Relaxed structures: R-3m Bi(01-12) on P21/c TaON(11-1)

4 cells of Bi(01-12) on 2 of TaON(11-1), with [20-2-1] along [101]; the film is strained by +0.0% and −4.2% in the plane and +1.3% along its normal. The learned potential PET-MAD placed the film on the substrate, for up to three pairs of terminations. DFT then relaxed up to 6 Å on each side of the interface, with the rest of the substrate held and the rest of the film rigid, and the same atoms of each slab alone.

The interface (Bi32N48O48Ta48), relaxed in r2SCAN+rVV10:
176
Lattice="6.5438 0 0 -0.3362 12.6887 0 0 0 43.2" pbc="T T F"
O 4.089 2.143 6.715
O 0.649 8.487 6.715
N 1.186 1.317 7.013
N 4.29 7.661 7.013
N 5.754 4.385 7.057
N 2.314 10.729 7.057
O 5.665 0.135 7.471
Ta 5.869 2.36 7.482
O 2.225 6.479 7.471
Ta 2.429 8.705 7.482
Ta 4.271 5.789 7.725
Ta 0.831 12.133 7.725
O 2.901 4.214 7.764
O 6.005 10.558 7.764
Ta 0.931 5.063 8.029
Ta 4.035 11.407 8.029
Ta 2.66 2.187 8.06
Ta 5.764 8.532 8.06
N 3.007 0.143 8.495
N 6.111 6.487 8.495
N 0.81 3.153 8.732
N 3.914 9.498 8.732
O 4.774 2.341 9.081
O 1.334 8.686 9.081
O 3.967 6.031 9.656
O 0.528 12.375 9.656
N 1.282 5.365 10.046
N 4.386 11.709 10.046
N 2.562 2.02 10.23
N 5.666 8.365 10.23
Ta 5.969 6.264 10.535
Ta 2.529 12.609 10.535
O 5.7 4.272 10.746
O 2.26 10.617 10.746
Ta 1.175 3.397 10.776
Ta 4.279 9.741 10.776
Ta 4.399 2.723 11.003
Ta 0.959 9.067 11.003
O 6.407 1.862 11.088
O 2.967 8.206 11.088
Ta 2.67 6.247 11.275
Ta 5.774 12.591 11.275
N 3.019 4.136 11.531
N 6.123 10.48 11.531
N 4.255 0.787 11.759
N 0.815 7.132 11.759
O 1.554 0.071 12.09
O 4.658 6.415 12.09
O 0.877 3.72 12.762
O 3.981 10.065 12.762
N 4.733 3.007 13.097
N 1.293 9.351 13.097
N 2.523 6.002 13.327
N 5.626 12.346 13.327
Ta 2.867 3.895 13.584
Ta 5.971 10.239 13.584
O 2.597 1.918 13.815
O 5.701 8.262 13.815
Ta 4.587 1.079 13.858
Ta 1.147 7.424 13.858
Ta 1.284 0.358 14.06
O 6.378 5.863 14.102
Ta 4.388 6.702 14.06
O 2.938 12.207 14.102
Ta 6.108 3.886 14.333
Ta 2.668 10.23 14.333
N 6.453 1.779 14.59
N 3.013 8.124 14.59
N 4.243 4.774 14.821
N 0.803 11.119 14.821
O 1.554 4.061 15.155
O 4.658 10.405 15.155
O 4.317 1.366 15.827
O 0.877 7.71 15.827
N 1.629 0.652 16.162
N 4.733 6.997 16.162
N 5.963 3.648 16.392
N 2.523 9.992 16.392
Ta 6.307 1.541 16.649
Ta 2.867 7.885 16.649
Ta 4.587 5.069 16.922
O 2.597 5.908 16.88
Ta 1.147 11.414 16.922
O 5.701 12.252 16.88
Ta 1.284 4.348 17.125
Ta 4.388 10.692 17.125
O 3.274 3.509 17.167
O -0.166 9.853 17.167
Ta 3.004 1.532 17.398
Ta 6.108 7.876 17.398
N -0.091 5.769 17.655
N 3.013 12.114 17.655
N 1.139 2.42 17.886
N 4.243 8.765 17.886
O 4.994 1.707 18.22
O 1.554 8.051 18.22
O 4.317 5.356 18.892
O 0.877 11.701 18.892
N 1.621 4.654 19.218
N 4.726 10.997 19.221
N 2.853 1.285 19.455
N 5.957 7.633 19.456
Ta 6.303 5.533 19.705
Ta 2.863 11.876 19.707
O 6.012 3.567 19.902
O 2.574 9.911 19.909
Ta 1.471 2.713 19.972
Ta 4.575 9.058 19.982
O 0.167 1.156 20.231
Ta 4.703 2.024 20.202
O 3.272 7.502 20.233
Ta 1.264 8.37 20.207
Ta 3.012 5.512 20.451
Ta 6.117 11.854 20.456
N 3.315 3.414 20.72
N -0.124 9.758 20.729
N 4.587 0.061 20.949
N 1.148 6.408 20.945
O 5.006 5.725 21.316
O 1.568 12.07 21.321
O 1.128 3.066 21.908
O 4.232 9.406 21.925
N 5.043 2.291 22.25
N 1.613 8.632 22.262
N 2.856 5.271 22.486
N 5.96 11.62 22.495
Ta 4.911 0.341 22.94
Ta 3.174 3.225 22.857
Ta 1.472 6.683 22.937
Ta 6.281 9.57 22.873
O 6.061 7.53 23.145
O 2.958 1.19 23.157
Ta 4.69 5.969 23.269
Ta 1.252 12.315 23.276
Ta -0.063 3.077 23.503
O 0.191 5.25 23.482
Ta 3.04 9.424 23.528
O 3.299 11.595 23.496
N 0.1 1.054 23.869
N 3.201 7.372 23.887
N 4.639 4.087 23.972
N 1.201 10.439 23.973
O 1.794 3.272 24.259
O 4.919 9.607 24.276
Bi 5.684 6.323 26.561
Bi 2.194 0.092 26.679
Bi 5.406 12.633 26.701
Bi 2.478 3.139 26.81
Bi 5.488 3.279 26.817
Bi 2.157 6.444 26.8
Bi 2.38 9.502 26.752
Bi 5.376 9.597 26.92
Bi 5.379 6.411 29.657
Bi 5.539 0.051 29.754
Bi 5.827 3.11 29.938
Bi 2.29 3.217 29.865
Bi 2.364 6.286 29.906
Bi 2.091 9.565 29.85
Bi 2.178 12.62 29.871
Bi 5.617 9.443 30.024
Bi 2.564 3.076 33.18
Bi 5.752 6.248 33.18
Bi 2.396 9.42 33.18
Bi 5.584 12.592 33.18
Bi 2.415 0.011 33.374
Bi 5.603 3.183 33.374
Bi 2.247 6.355 33.374
Bi 5.435 9.527 33.374
Bi 2.364 3.161 36.233
Bi 5.552 6.333 36.233
Bi 2.196 9.505 36.233
Bi 5.384 12.678 36.233
Bi 5.926 3.04 36.532
Bi 2.57 6.212 36.532
Bi 5.758 9.384 36.532
Bi 2.402 12.556 36.532

The strained slab of R-3m Bi(01-12) alone (Bi32), relaxed in r2SCAN+rVV10:
32
Lattice="6.5438 0 0 -0.3362 12.6887 0 0 0 23.04" pbc="T T F"
Bi 2.559 3.162 6.592
Bi 5.745 6.334 6.592
Bi 2.389 9.506 6.592
Bi 5.578 12.678 6.592
Bi 2.351 0.134 6.899
Bi 5.539 3.306 6.899
Bi 2.181 6.478 6.9
Bi 5.369 9.649 6.899
Bi 5.644 0.114 9.675
Bi 2.288 3.288 9.675
Bi 5.475 6.458 9.675
Bi 2.118 9.632 9.675
Bi 5.826 3.156 9.96
Bi 2.469 6.328 9.961
Bi 5.656 9.5 9.96
Bi 2.303 12.673 9.961
Bi 5.869 0.021 13.143
Bi 2.514 3.193 13.143
Bi 5.701 6.365 13.143
Bi 2.345 9.538 13.143
Bi 2.364 0.128 13.336
Bi 5.552 3.3 13.336
Bi 2.196 6.472 13.336
Bi 5.384 9.645 13.336
Bi 5.669 0.107 16.195
Bi 2.313 3.279 16.195
Bi 5.501 6.451 16.195
Bi 2.145 9.623 16.195
Bi 5.876 3.157 16.494
Bi 2.52 6.329 16.494
Bi 5.708 9.502 16.494
Bi 2.352 12.674 16.494
